Relaxed crystal structures

C2S2F4 (Pbca), relaxed in HSE06+D3:
{"group": "Pbca", "cell": {"a": 5.809, "b": 11.047, "c": 7.951}, "sites": [["C", "8c", 0.0503, 0.0969, 0.0544], ["S", "8c", 0.1902, 0.5488, 0.5743], ["F", "8c", 0.0137, 0.6446, 0.2979], ["F", "8c", 0.1822, 0.1811, 0.981]]}
